Relaxed structures from a DFT study of these cases:
- tricarbonyl(trimethylenemethane)ruthenium adsorbed on a full inhibitor layer of pivalic acid (bound by tBuCOOH → C5H9O2* + ½ H2; 3.9 per nm²) on bare TiN(100)
- the reaction Ru(tmm)(CO)3 → Ru(tmm)(CO)2* + CO* (Ru(tmm)(CO)3 = tricarbonyl(trimethylenemethane)ruthenium) at a full inhibitor layer of pivalic acid (bound by tBuCOOH → C5H9O2* + ½ H2; 3.9 per nm²) on bare TiN(100)
- the reaction [C5H9O2]* + Ru(tmm)(CO)3 → [C5H9O2]Ru(tmm)(CO)2* + CO (Ru(tmm)(CO)3 = tricarbonyl(trimethylenemethane)ruthenium) at a full inhibitor layer of pivalic acid (bound by tBuCOOH → C5H9O2* + ½ H2; 3.9 per nm²) on bare TiN(100)
- tricarbonyl(trimethylenemethane)ruthenium adsorbed on a full inhibitor layer of pivalic acid (bound by tBuCOOH → C5H9O2* + ½ H2; 3.9 per nm²), less one molecule per cell, on bare TiN(100)
- the reaction Ru(tmm)(CO)3 → Ru(tmm)(CO)2* + CO* (Ru(tmm)(CO)3 = tricarbonyl(trimethylenemethane)ruthenium) at a full inhibitor layer of pivalic acid (bound by tBuCOOH → C5H9O2* + ½ H2; 3.9 per nm²), less one molecule per cell, on bare TiN(100)
- the reaction [C5H9O2]* + Ru(tmm)(CO)3 → [C5H9O2]Ru(tmm)(CO)2* + CO (Ru(tmm)(CO)3 = tricarbonyl(trimethylenemethane)ruthenium) at a full inhibitor layer of pivalic acid (bound by tBuCOOH → C5H9O2* + ½ H2; 3.9 per nm²), less one molecule per cell, on bare TiN(100)

They can include metastable forms and reference structures, such as a clean host or a free molecule. Learned potentials proposed many of the starting structures, and made any amorphous part.

A slab (C37H60N80O15RuTi80), relaxed in r2SCAN+rVV10 with the first 80 atoms held:
273
Lattice="13.3585 0 0 0 13.3585 0 0 0 30" pbc="T T F"
N 0 0 6
N 6.679 0 6
Ti 4.676 0.668 6
Ti 11.355 0.668 6
N 2.672 1.336 6
N 9.351 1.336 6
Ti 0.668 2.004 6
Ti 7.347 2.004 6
N 5.343 2.672 6
N 12.023 2.672 6
Ti 3.34 3.34 6
Ti 10.019 3.34 6
N 1.336 4.008 6
N 8.015 4.008 6
Ti 6.011 4.676 6
Ti 12.691 4.676 6
N 4.008 5.343 6
N 10.687 5.343 6
Ti 2.004 6.011 6
Ti 8.683 6.011 6
N 0 6.679 6
N 6.679 6.679 6
Ti 4.676 7.347 6
Ti 11.355 7.347 6
N 2.672 8.015 6
N 9.351 8.015 6
Ti 0.668 8.683 6
Ti 7.347 8.683 6
N 5.343 9.351 6
N 12.023 9.351 6
Ti 3.34 10.019 6
Ti 10.019 10.019 6
N 1.336 10.687 6
N 8.015 10.687 6
Ti 6.011 11.355 6
Ti 12.691 11.355 6
N 4.008 12.023 6
N 10.687 12.023 6
Ti 2.004 12.691 6
Ti 8.683 12.691 6
Ti 0 0 8.112
Ti 6.679 0 8.112
N 4.676 0.668 8.112
N 11.355 0.668 8.112
Ti 2.672 1.336 8.112
Ti 9.351 1.336 8.112
N 0.668 2.004 8.112
N 7.347 2.004 8.112
Ti 5.343 2.672 8.112
Ti 12.023 2.672 8.112
N 3.34 3.34 8.112
N 10.019 3.34 8.112
Ti 1.336 4.008 8.112
Ti 8.015 4.008 8.112
N 6.011 4.676 8.112
N 12.691 4.676 8.112
Ti 4.008 5.343 8.112
Ti 10.687 5.343 8.112
N 2.004 6.011 8.112
N 8.683 6.011 8.112
Ti 0 6.679 8.112
Ti 6.679 6.679 8.112
N 4.676 7.347 8.112
N 11.355 7.347 8.112
Ti 2.672 8.015 8.112
Ti 9.351 8.015 8.112
N 0.668 8.683 8.112
N 7.347 8.683 8.112
Ti 5.343 9.351 8.112
Ti 12.023 9.351 8.112
N 3.34 10.019 8.112
N 10.019 10.019 8.112
Ti 1.336 10.687 8.112
Ti 8.015 10.687 8.112
N 6.011 11.355 8.112
N 12.691 11.355 8.112
Ti 4.008 12.023 8.112
Ti 10.687 12.023 8.112
N 2.004 12.691 8.112
N 8.683 12.691 8.112
N -0.001 0.001 10.23
Ti 4.688 0.678 10.237
Ti 11.335 0.662 10.215
Ti 0.692 2.005 10.219
N 12.021 2.67 10.229
Ti 3.358 3.313 10.214
Ti 9.999 3.349 10.227
N 1.336 4.01 10.234
Ti 6.029 4.661 10.246
Ti 12.663 4.682 10.22
N 4.014 5.339 10.236
Ti 2 6.01 10.223
Ti 8.674 5.996 10.234
N 13.357 6.684 10.238
Ti 11.357 7.35 10.224
Ti 4.702 7.355 10.204
N 2.668 8.013 10.233
N 9.35 8.02 10.243
Ti 0.649 8.709 10.216
Ti 7.336 8.688 10.221
Ti 3.334 10.014 10.228
Ti 10.029 10.045 10.232
Ti 6.022 11.345 10.227
Ti 12.693 11.341 10.218
N 4.012 12.021 10.244
Ti 2.007 12.686 10.23
Ti 8.673 12.694 10.22
N 2.68 1.327 10.25
N 9.345 1.339 10.265
Ti 7.347 2.003 10.26
N 5.353 2.669 10.273
N 8.012 4.003 10.276
N 10.679 5.348 10.256
N 6.684 6.675 10.261
N 5.339 9.353 10.253
N 12.014 9.352 10.253
N 1.337 10.69 10.262
N 8.02 10.686 10.25
N 10.687 12.028 10.258
N 6.678 13.357 10.276
Ti 0.023 0.004 12.212
Ti 12.037 2.683 12.221
Ti 1.333 4.016 12.218
Ti 4.001 5.341 12.219
Ti 13.351 6.674 12.229
Ti 2.663 8.013 12.212
Ti 9.362 8.029 12.228
Ti 3.987 12.007 12.233
N 4.687 0.632 12.322
N 11.397 0.693 12.26
N 10.039 3.324 12.294
N 3.322 3.369 12.294
N 8.672 6.049 12.315
N 4.643 7.33 12.272
N 0.677 8.656 12.31
N 7.368 8.691 12.307
N 5.981 11.331 12.308
N 12.687 11.385 12.287
N 8.69 12.693 12.261
Ti 2.672 1.345 12.361
Ti 9.344 1.338 12.371
N 0.674 2.012 12.351
N 7.352 1.994 12.405
Ti 5.343 2.66 12.398
Ti 8.025 4.017 12.407
N 6.001 4.677 12.371
N 12.697 4.677 12.374
Ti 10.69 5.345 12.371
N 2.002 6.012 12.384
Ti 6.679 6.691 12.369
N 11.357 7.352 12.356
Ti 5.349 9.345 12.357
Ti 12.025 9.366 12.371
N 3.326 10.007 12.362
N 10.024 10.026 12.368
Ti 1.318 10.677 12.388
Ti 8.018 10.678 12.359
Ti 10.688 12.028 12.362
N 2.003 12.687 12.373
Ti 6.684 13.328 12.408
O 9.721 1.113 14.408
O 2.93 1.524 14.375
H 12.757 2.279 14.438
O 4.933 2.54 14.445
O 8.392 4.242 14.433
O 10.402 5.237 14.396
O 6.353 6.941 14.422
O 5.352 8.946 14.393
O 12.306 9.517 14.392
O 7.894 10.939 14.351
O 10.766 12.495 14.399
O 0.968 10.492 14.45
O 6.874 12.932 14.465
H 0.127 0.061 14.8
C 10.647 0.336 14.782
H 3.252 6.356 14.901
C 5.566 7.81 14.9
C 3.925 2.016 14.991
C 9.357 4.83 14.992
C 13.327 9.947 15.004
C 7.442 11.931 14.992
H 11.203 2.929 15.074
C 12.077 2.322 15.302
H 4.634 5.346 15.407
H 3.163 8.818 15.627
C 11.699 0.905 15.745
C 3.956 6.147 15.717
C 12.944 0.028 15.755
H 8.142 6.976 15.909
H 12.693 12.349 15.95
H 1.155 7.843 15.979
H 12.648 2.825 16.085
H 9.886 7.214 16.11
C 4.736 7.409 16.124
H 12.774 7.59 16.166
H 4.663 13.251 16.291
H 9.742 11.599 16.396
H 2.907 13.306 16.439
H 0.286 0.379 16.516
C 3.861 1.899 16.51
H 1.701 2.12 16.478
H 7.183 4.52 16.547
C 9.249 5.173 16.476
C 9.01 6.696 16.506
C 3.767 8.52 16.486
C 0.014 9.649 16.504
H 8.858 10.089 16.491
C 7.583 11.846 16.512
H 8.272 0.54 16.647
O 0.598 5.095 16.626
H 3.364 5.797 16.567
C 0.277 8.134 16.558
H 11.218 9.408 16.632
H 6.463 9.999 16.579
H 5.994 2.264 16.728
H 11.387 5.397 16.732
H 2.059 10.383 16.695
C 3.837 0.39 16.799
H 2.583 3.612 16.818
H 4.292 9.409 16.835
H 5.445 11.43 16.752
C 8.882 11.116 16.856
H 6.574 0.33 17.032
C 2.563 2.538 16.998
H 4.989 3.668 17.04
C 6.41 10.996 17.017
C 11.083 0.954 17.149
H 8.329 3.324 17.118
C 8.104 4.394 17.111
H 6.313 6.267 17.085
C 7.555 13.236 17.134
H 10.192 1.584 17.161
C 5.052 2.585 17.168
C 10.555 4.887 17.215
C 12.022 9.906 17.171
C 1.111 10.431 17.223
H 11.792 10.971 17.218
H 10.774 3.82 17.256
C 5.632 7.08 17.318
H 3.096 8.187 17.279
H 0.838 11.482 17.321
H 8.851 7.024 17.537
H 10.801 13.317 17.497
H 0.442 7.832 17.596
H 6.218 7.946 17.63
C 0.599 5.154 17.769
H 3.926 0.206 17.873
H 11.809 1.369 17.852
H 9.018 11.099 17.94
H 2.441 2.376 18.072
H 7.949 4.72 18.143
H 6.461 10.908 18.106
H 5.066 2.368 18.239
H 10.464 5.251 18.241
H 5.01 6.773 18.164
H 12.047 9.524 18.195
H 1.247 10.026 18.229
H 7.796 13.173 18.199
H 2.803 6.991 19.054
H 3.351 4.595 19.156
Ru 0.621 5.259 19.68
C 12.468 6.42 19.84
C 2.17 6.861 19.922
C 13.052 3.612 19.972
C 2.71 4.514 20.026
O 11.595 7.149 19.963
O 12.513 2.624 20.176
H 1.798 7.77 20.38
H 2.759 3.576 20.565
C 2.359 5.702 20.74
C 1.386 5.525 21.773
H 0.993 6.4 22.275
H 1.4 4.61 22.351

A slab (C37H60N80O15RuTi80), relaxed in r2SCAN+rVV10 with the first 80 atoms held:
273
Lattice="13.3585 0 0 0 13.3585 0 0 0 30" pbc="T T F"
N 0 0 6
N 6.679 0 6
Ti 4.676 0.668 6
Ti 11.355 0.668 6
N 2.672 1.336 6
N 9.351 1.336 6
Ti 0.668 2.004 6
Ti 7.347 2.004 6
N 5.343 2.672 6
N 12.023 2.672 6
Ti 3.34 3.34 6
Ti 10.019 3.34 6
N 1.336 4.008 6
N 8.015 4.008 6
Ti 6.011 4.676 6
Ti 12.691 4.676 6
N 4.008 5.343 6
N 10.687 5.343 6
Ti 2.004 6.011 6
Ti 8.683 6.011 6
N 0 6.679 6
N 6.679 6.679 6
Ti 4.676 7.347 6
Ti 11.355 7.347 6
N 2.672 8.015 6
N 9.351 8.015 6
Ti 0.668 8.683 6
Ti 7.347 8.683 6
N 5.343 9.351 6
N 12.023 9.351 6
Ti 3.34 10.019 6
Ti 10.019 10.019 6
N 1.336 10.687 6
N 8.015 10.687 6
Ti 6.011 11.355 6
Ti 12.691 11.355 6
N 4.008 12.023 6
N 10.687 12.023 6
Ti 2.004 12.691 6
Ti 8.683 12.691 6
Ti 0 0 8.112
Ti 6.679 0 8.112
N 4.676 0.668 8.112
N 11.355 0.668 8.112
Ti 2.672 1.336 8.112
Ti 9.351 1.336 8.112
N 0.668 2.004 8.112
N 7.347 2.004 8.112
Ti 5.343 2.672 8.112
Ti 12.023 2.672 8.112
N 3.34 3.34 8.112
N 10.019 3.34 8.112
Ti 1.336 4.008 8.112
Ti 8.015 4.008 8.112
N 6.011 4.676 8.112
N 12.691 4.676 8.112
Ti 4.008 5.343 8.112
Ti 10.687 5.343 8.112
N 2.004 6.011 8.112
N 8.683 6.011 8.112
Ti 0 6.679 8.112
Ti 6.679 6.679 8.112
N 4.676 7.347 8.112
N 11.355 7.347 8.112
Ti 2.672 8.015 8.112
Ti 9.351 8.015 8.112
N 0.668 8.683 8.112
N 7.347 8.683 8.112
Ti 5.343 9.351 8.112
Ti 12.023 9.351 8.112
N 3.34 10.019 8.112
N 10.019 10.019 8.112
Ti 1.336 10.687 8.112
Ti 8.015 10.687 8.112
N 6.011 11.355 8.112
N 12.691 11.355 8.112
Ti 4.008 12.023 8.112
Ti 10.687 12.023 8.112
N 2.004 12.691 8.112
N 8.683 12.691 8.112
Ti 4.697 0.68 10.225
Ti 11.344 0.656 10.209
N 2.684 1.324 10.23
Ti 0.693 2.002 10.208
N 12.023 2.674 10.214
Ti 3.353 3.319 10.21
Ti 9.996 3.355 10.215
N 1.34 4.014 10.232
Ti 6.034 4.666 10.245
Ti 12.682 4.691 10.228
N 4.011 5.343 10.243
Ti 8.672 6.002 10.235
Ti 4.677 7.365 10.23
Ti 11.364 7.35 10.229
N 2.666 8.011 10.21
N 9.348 8.022 10.247
Ti 0.671 8.688 10.248
Ti 7.33 8.691 10.232
Ti 10.015 10.048 10.237
Ti 6.028 11.343 10.234
Ti 12.694 11.336 10.222
N 4.011 12.012 10.246
Ti 2.003 12.68 10.225
Ti 8.671 12.692 10.223
N 0.001 13.354 10.221
N 6.681 -0.001 10.272
N 9.348 1.34 10.258
Ti 7.347 2.005 10.254
N 5.353 2.672 10.276
N 8.011 4.006 10.27
N 10.681 5.351 10.255
Ti 1.994 6.036 10.257
N -0.001 6.686 10.253
N 6.678 6.68 10.267
N 5.336 9.355 10.261
N 12.015 9.351 10.255
Ti 3.324 9.985 10.25
N 1.337 10.682 10.275
N 8.017 10.687 10.27
N 10.687 12.026 10.26
Ti 0.03 0.001 12.223
N 11.406 0.696 12.235
Ti 12.037 2.69 12.198
Ti 4.018 5.329 12.221
Ti 9.356 8.03 12.231
Ti 3.991 12.005 12.23
N 4.692 0.63 12.303
Ti 2.681 1.335 12.317
N 0.681 2.005 12.297
N 10.041 3.327 12.267
N 3.343 3.352 12.274
Ti 1.352 4.005 12.263
N 2 5.968 12.348
N 8.67 6.047 12.322
Ti 13.325 6.667 12.304
N 4.678 7.327 12.268
N 11.335 7.353 12.346
Ti 2.657 7.998 12.337
N 0.644 8.678 12.3
N 7.365 8.7 12.333
N 5.987 11.34 12.325
N 12.684 11.38 12.295
N 8.695 12.704 12.267
Ti 9.351 1.349 12.35
N 7.354 1.998 12.39
Ti 5.335 2.653 12.409
Ti 8.019 4.018 12.398
N 6.002 4.677 12.39
N 12.688 4.666 12.352
Ti 10.68 5.338 12.367
Ti 6.655 6.701 12.399
Ti 5.346 9.349 12.379
Ti 12.023 9.366 12.377
N 3.33 10.031 12.368
N 10.017 10.033 12.374
Ti 1.312 10.671 12.412
Ti 8.011 10.7 12.404
Ti 10.687 12.033 12.359
N 2.005 12.678 12.355
Ti 6.686 13.341 12.408
H 0.427 0.837 14.275
O 2.906 1.4 14.307
H 12.742 2.65 14.251
O 9.835 1.216 14.366
O 8.418 4.128 14.416
O 10.42 5.142 14.39
C 2.74 7.606 14.381
O 5.392 9.043 14.407
O 12.278 9.495 14.403
O 7.964 11.067 14.447
O 10.776 12.553 14.405
O 4.901 2.408 14.481
O 1.617 3.806 14.536
O 6.345 7.014 14.455
O 0.934 10.473 14.486
O 6.922 13.046 14.461
O 13.132 6.653 14.61
C 10.77 0.429 14.691
H 13.029 12.598 14.678
C 13.245 0.249 15.026
C 3.917 1.789 14.966
C 9.416 4.645 14.988
C 5.796 8.01 15.016
C 13.277 9.944 15.033
C 7.583 12.123 15.03
H 11.194 2.998 15.088
C 12.146 2.489 15.158
O 2.861 7.149 15.441
C 11.979 1.003 15.464
C 1.715 4.445 15.506
C 0.239 6.291 15.613
H 0.609 0.149 15.83
H 4.696 12.784 15.786
H 12.743 2.977 15.933
H 8.171 6.553 15.91
H 2.931 12.846 15.896
H 7.743 1.078 16.225
H 9.929 11.531 16.239
H 9.856 6.943 16.279
C 3.889 1.356 16.429
H 7.912 8.341 16.429
C 3.859 13.175 16.367
H 1.725 1.539 16.522
C 9.353 4.846 16.498
C 5.734 8.026 16.547
H 4.376 9.733 16.471
H 11.971 11.635 16.527
C 7.929 12.293 16.526
H 9.368 0.557 16.59
H 7.327 4.055 16.603
C 9 6.333 16.579
H 6.949 9.776 16.568
C 13.214 9.875 16.568
H 6.017 1.653 16.711
H 11.492 5.149 16.685
H 12.28 7.891 16.691
H 11.147 9.238 16.657
H 1.977 10.219 16.732
C 8.328 0.381 16.818
H 6.454 5.978 16.752
Ru 1.445 5.643 16.89
H 4.71 6.146 16.861
H 1.52 8.518 16.889
C 7.035 8.756 16.91
H 8.837 10.324 16.881
C 9.092 11.378 16.915
C 11.732 0.902 16.984
C 12.119 8.911 17.028
H 5.981 11.3 16.951
H 0.294 11.959 16.995
C 2.601 1.824 17.101
H 8.577 2.927 17.105
C 8.276 3.975 17.131
C 5.66 6.616 17.12
C 4.589 8.875 17.11
C 1.227 9.536 17.131
C 12.825 11.258 17.082
C 5.079 1.923 17.187
H 2.597 2.905 17.205
H 5.025 3.014 17.206
C 10.679 4.658 17.218
H 3.677 8.296 17.222
H 10.979 1.628 17.29
H 11.396 13.281 17.31
H 10.935 3.609 17.352
C 6.678 12.008 17.391
H 3.908 12.755 17.374
H 12.663 1.141 17.504
H 8.716 6.596 17.599
H 6.135 12.929 17.57
H 8.178 0.592 17.881
H 9.406 11.621 17.935
H 7.184 8.753 17.993
H 2.528 1.378 18.097
H 12.087 8.907 18.12
H 4.87 9.245 18.099
H 12.549 11.184 18.137
H 5.083 1.562 18.219
H 8.13 4.264 18.175
H 10.596 5.108 18.212
H 5.731 6.663 18.211
H 1.21 9.633 18.22
H 0.769 3.39 18.359
C 0.488 4.435 18.404
H 7.001 11.61 18.356
H 12.79 4.634 18.518
H 3.153 4.109 18.666
C 2.783 5.124 18.651
H 3.512 5.9 18.852
C 0.993 6.728 18.853
C 1.42 5.381 18.967
H 13.3 6.965 18.951
H 1.697 7.521 19.071

A slab (C37H60N80O15RuTi80), relaxed in r2SCAN+rVV10 with the first 80 atoms held:
273
Lattice="13.3585 0 0 0 13.3585 0 0 0 30" pbc="T T F"
N 0 0 6
N 6.679 0 6
Ti 4.676 0.668 6
Ti 11.355 0.668 6
N 2.672 1.336 6
N 9.351 1.336 6
Ti 0.668 2.004 6
Ti 7.347 2.004 6
N 5.343 2.672 6
N 12.023 2.672 6
Ti 3.34 3.34 6
Ti 10.019 3.34 6
N 1.336 4.008 6
N 8.015 4.008 6
Ti 6.011 4.676 6
Ti 12.691 4.676 6
N 4.008 5.343 6
N 10.687 5.343 6
Ti 2.004 6.011 6
Ti 8.683 6.011 6
N 0 6.679 6
N 6.679 6.679 6
Ti 4.676 7.347 6
Ti 11.355 7.347 6
N 2.672 8.015 6
N 9.351 8.015 6
Ti 0.668 8.683 6
Ti 7.347 8.683 6
N 5.343 9.351 6
N 12.023 9.351 6
Ti 3.34 10.019 6
Ti 10.019 10.019 6
N 1.336 10.687 6
N 8.015 10.687 6
Ti 6.011 11.355 6
Ti 12.691 11.355 6
N 4.008 12.023 6
N 10.687 12.023 6
Ti 2.004 12.691 6
Ti 8.683 12.691 6
Ti 0 0 8.112
Ti 6.679 0 8.112
N 4.676 0.668 8.112
N 11.355 0.668 8.112
Ti 2.672 1.336 8.112
Ti 9.351 1.336 8.112
N 0.668 2.004 8.112
N 7.347 2.004 8.112
Ti 5.343 2.672 8.112
Ti 12.023 2.672 8.112
N 3.34 3.34 8.112
N 10.019 3.34 8.112
Ti 1.336 4.008 8.112
Ti 8.015 4.008 8.112
N 6.011 4.676 8.112
N 12.691 4.676 8.112
Ti 4.008 5.343 8.112
Ti 10.687 5.343 8.112
N 2.004 6.011 8.112
N 8.683 6.011 8.112
Ti 0 6.679 8.112
Ti 6.679 6.679 8.112
N 4.676 7.347 8.112
N 11.355 7.347 8.112
Ti 2.672 8.015 8.112
Ti 9.351 8.015 8.112
N 0.668 8.683 8.112
N 7.347 8.683 8.112
Ti 5.343 9.351 8.112
Ti 12.023 9.351 8.112
N 3.34 10.019 8.112
N 10.019 10.019 8.112
Ti 1.336 10.687 8.112
Ti 8.015 10.687 8.112
N 6.011 11.355 8.112
N 12.691 11.355 8.112
Ti 4.008 12.023 8.112
Ti 10.687 12.023 8.112
N 2.004 12.691 8.112
N 8.683 12.691 8.112
Ti 4.696 0.679 10.229
Ti 11.346 0.655 10.209
N 2.685 1.325 10.235
Ti 0.69 1.988 10.202
N 12.023 2.674 10.215
Ti 3.366 3.316 10.204
Ti 9.995 3.352 10.216
N 1.337 4.013 10.226
Ti 6.027 4.669 10.25
Ti 12.664 4.697 10.215
Ti 1.997 6.043 10.24
Ti 8.67 6.003 10.238
N 13.355 6.685 10.247
Ti 4.677 7.357 10.233
Ti 11.363 7.352 10.231
N 2.667 8.013 10.195
N 9.347 8.022 10.248
Ti 0.667 8.686 10.247
Ti 7.33 8.69 10.234
Ti 3.325 9.988 10.246
Ti 10.017 10.047 10.24
Ti 6.031 11.347 10.234
Ti 12.697 11.338 10.228
N 4.012 12.013 10.246
Ti 2.005 12.682 10.228
Ti 8.675 12.692 10.228
N 0.001 13.351 10.219
N 9.348 1.34 10.262
Ti 7.345 2.002 10.255
N 5.355 2.671 10.274
N 8.008 4.006 10.268
N 4.009 5.341 10.252
N 10.675 5.351 10.258
N 6.676 6.679 10.273
N 5.337 9.354 10.258
N 12.015 9.352 10.258
N 1.337 10.682 10.278
N 8.019 10.687 10.271
N 10.689 12.025 10.265
N 6.684 13.357 10.278
N 11.411 0.697 12.226
Ti 12.041 2.69 12.201
Ti 1.34 4.016 12.198
Ti 9.356 8.03 12.233
Ti 3.989 12.01 12.232
Ti 0.039 13.357 12.225
N 4.688 0.627 12.307
Ti 2.679 1.354 12.33
N 0.686 2.017 12.296
N 10.039 3.33 12.271
N 3.33 3.356 12.274
N 12.686 4.659 12.337
Ti 4.001 5.316 12.253
N 1.989 5.966 12.334
N 8.663 6.049 12.316
Ti 13.321 6.656 12.313
N 4.664 7.325 12.28
N 11.333 7.351 12.346
Ti 2.657 7.998 12.29
N 0.649 8.673 12.297
N 7.362 8.698 12.335
N 3.334 10.034 12.349
N 5.99 11.34 12.328
N 12.692 11.376 12.306
N 8.701 12.704 12.277
Ti 9.358 1.353 12.358
N 7.358 1.996 12.391
Ti 5.342 2.65 12.408
Ti 8.009 4.016 12.393
N 5.997 4.675 12.391
Ti 10.67 5.334 12.374
Ti 6.643 6.703 12.413
Ti 5.347 9.355 12.373
Ti 12.032 9.363 12.388
N 10.021 10.032 12.377
Ti 1.315 10.667 12.421
Ti 8.015 10.696 12.409
Ti 10.693 12.036 12.367
N 2.01 12.681 12.364
Ti 6.695 13.334 12.419
H 0.494 0.794 14.225
H 12.909 2.612 14.211
O 2.888 1.524 14.326
O 9.907 1.258 14.371
O 8.359 4.159 14.395
O 10.351 5.187 14.404
C 2.619 7.871 14.367
O 5.369 9.052 14.376
O 12.311 9.465 14.406
O 10.824 12.587 14.402
O 4.968 2.352 14.451
O 13.179 6.503 14.519
O 6.329 7.033 14.493
O 0.968 10.43 14.526
O 7.981 11.037 14.453
O 6.968 13.029 14.48
C 10.836 0.464 14.693
H 13.084 12.578 14.69
C 13.315 0.237 15.001
C 3.957 1.801 14.957
H 11.338 3.04 14.973
O 3.313 4.68 15.044
C 9.315 4.737 14.983
C 5.761 8.036 15.022
C 7.638 12.107 15.041
C 12.274 2.505 15.101
C 13.304 9.898 15.06
C 12.072 1.025 15.443
C 0.214 6.078 15.538
O 2.578 7.696 15.495
H 4.661 12.719 15.68
H 0.697 0.163 15.794
C 2.51 4.924 15.846
H 2.901 12.862 15.814
H 12.857 3.016 15.872
H 7.969 1.084 16.106
H 10.03 11.465 16.121
H 7.151 5.534 16.244
H 9.576 7.067 16.285
C 3.849 13.135 16.283
C 3.969 1.31 16.4
H 7.545 9.107 16.449
H 12.001 11.643 16.432
C 9.205 4.918 16.494
C 5.621 8.102 16.549
H 5.041 10.204 16.462
C 8.063 12.289 16.517
H 6.116 1.424 16.573
H 1.834 1.699 16.584
H 5.3 5.931 16.588
H 12.227 7.883 16.642
H 11.091 9.23 16.576
C 13.173 9.837 16.596
H 9.514 0.527 16.701
H 7.337 3.866 16.741
H 10.981 6.116 16.73
H 3.714 9.102 16.748
C 8.446 0.392 16.795
H 9.504 2.804 16.847
C 7.732 4.873 16.878
C 9.908 6.218 16.884
H 7.646 7.41 16.901
H 1.943 10.05 16.899
H 8.938 10.325 16.888
C 9.237 11.37 16.854
C 11.881 0.923 16.972
H 10.981 3.783 16.981
Ru 1.222 5.603 17.025
C 7.066 8.315 17.026
C 12.041 8.895 16.99
C 4.757 9.288 16.971
H 0.301 11.913 17.002
C 5.234 1.749 17.114
C 12.8 11.246 17.05
C 2.753 1.843 17.152
H 5.266 2.839 17.184
C 9.913 3.756 17.185
C 5.04 6.819 17.159
H 3.954 6.871 17.217
H 1.339 8.409 17.233
H 11.176 1.668 17.328
H 2.862 2.909 17.348
C 1.113 9.473 17.305
H 6.612 10.885 17.325
H 6.044 12.558 17.305
H 3.887 12.679 17.275
H 11.535 13.307 17.298
H 12.844 1.12 17.45
C 6.907 11.918 17.451
H 8.173 0.661 17.819
H 9.624 11.638 17.842
H 7.606 5.161 17.925
H 9.724 6.444 17.938
H 2.662 1.326 18.112
H 5.263 1.339 18.127
H 12.617 3.932 18.112
H 7.074 8.593 18.083
H 11.958 8.87 18.08
H 4.849 9.437 18.051
H 12.453 11.206 18.086
H 0.889 3.107 18.243
C 0.329 4.032 18.235
H 5.418 6.692 18.177
H 9.765 3.834 18.266
H 1.013 9.718 18.367
H 7.254 12.045 18.48
H 12.338 6.253 18.707
C 0.052 6.33 18.833
C 0.813 5.145 19.017
C 2.231 5.278 19.019
H 2.845 4.387 19.066
H 0.428 7.271 19.216
H 2.674 6.185 19.414
